Relaxed structures: Fm-3m AgCl(100) on Fm-3m MnSe(100)

2 cells of AgCl(100) on 1 of MnSe(100), with [011] along [011]; the film is strained by −1.8% and −1.9% in the plane and +2.0% along its normal. The learned potential PET-MAD placed the film on the substrate, for up to three pairs of terminations. DFT then relaxed up to 6 Å on each side of the interface, with the rest of the substrate held and the rest of the film rigid, and the same atoms of each slab alone.

The interface (16 Ag, 16 Cl, 18 Mn and 18 Se atoms), relaxed in r2SCAN+rVV10:
68
Lattice="3.8196 0 0 0 7.63 0 0 0 57.6" pbc="T T F"
Se 1.908 1.881 6.645
Se 1.908 5.695 6.645
Mn 3.817 3.79 6.868
Mn 3.817 7.606 6.869
Mn 1.91 1.881 9.396
Mn 1.91 5.696 9.397
Se 0 3.786 9.505
Se 0 7.6 9.506
Se 1.91 1.88 12.212
Mn 0 3.788 12.212
Se 1.91 5.695 12.212
Mn 0 7.603 12.212
Mn 1.91 1.885 14.911
Se 0 3.792 14.911
Mn 1.91 5.7 14.911
Se 0 7.607 14.911
Se 1.91 1.889 17.61
Mn 0 3.797 17.61
Se 1.91 5.704 17.61
Mn 0 7.612 17.61
Mn 1.91 1.894 20.31
Se 0 3.801 20.31
Mn 1.91 5.709 20.31
Se 0 7.616 20.31
Se 1.91 1.898 23.009
Mn 0 3.806 23.009
Se 1.91 5.713 23.009
Mn 0 7.621 23.009
Mn 1.907 1.893 25.733
Se 3.817 3.803 25.723
Mn 1.907 5.709 25.733
Se 3.817 7.618 25.723
Mn 3.813 0.009 28.419
Se 1.904 1.909 28.438
Mn 3.813 3.824 28.419
Se 1.904 5.724 28.438
Ag 1.913 1.905 31.175
Cl 0.001 3.811 31.191
Ag 1.913 5.72 31.173
Cl 0.001 7.626 31.191
Cl 1.852 1.895 33.986
Ag 3.761 3.805 34
Cl 1.855 5.709 33.984
Ag 3.761 7.62 34
Ag 1.843 1.829 36.799
Cl 3.753 3.736 36.799
Ag 1.843 5.644 36.799
Cl 3.753 7.551 36.799
Cl 1.843 1.829 39.606
Ag 3.753 3.736 39.606
Cl 1.843 5.644 39.606
Ag 3.753 7.551 39.606
Ag 1.843 1.829 42.414
Cl 3.753 3.736 42.414
Ag 1.843 5.644 42.414
Cl 3.753 7.551 42.414
Cl 1.843 1.829 45.221
Ag 3.753 3.736 45.221
Cl 1.843 5.644 45.221
Ag 3.753 7.551 45.221
Cl 3.79 3.755 47.979
Cl 3.79 7.57 47.979
Ag 1.878 1.843 48.136
Ag 1.878 5.658 48.136
Ag 3.773 3.756 50.702
Ag 3.773 7.571 50.702
Cl 1.865 1.853 50.96
Cl 1.865 5.668 50.96

The strained slab of Fm-3m AgCl(100) alone (16 Ag and 16 Cl atoms), relaxed in r2SCAN+rVV10:
32
Lattice="3.8196 0 0 0 7.63 0 0 0 33.6" pbc="T T F"
Cl 2.691 3.721 6.831
Cl 3.147 7.536 6.903
Ag 0.951 1.841 7.264
Ag 0.949 5.603 7.273
Ag 3.764 3.714 9.527
Ag 3.761 7.53 9.713
Cl 1.843 1.823 9.871
Cl 1.852 5.606 9.873
Ag 1.838 1.798 12.619
Cl 3.748 3.706 12.619
Ag 1.838 5.614 12.619
Cl 3.748 7.521 12.619
Cl 1.838 1.798 15.426
Ag 3.748 3.706 15.426
Cl 1.838 5.614 15.426
Ag 3.748 7.521 15.426
Ag 1.838 1.798 18.233
Cl 3.748 3.706 18.233
Ag 1.838 5.614 18.233
Cl 3.748 7.521 18.233
Cl 1.838 1.798 21.04
Ag 3.748 3.706 21.04
Cl 1.838 5.614 21.04
Ag 3.748 7.521 21.04
Cl 3.784 3.725 23.799
Cl 3.784 7.54 23.799
Ag 1.872 1.812 23.955
Ag 1.872 5.627 23.955
Ag 3.768 3.725 26.522
Ag 3.768 7.54 26.522
Cl 1.86 1.823 26.779
Cl 1.86 5.638 26.779
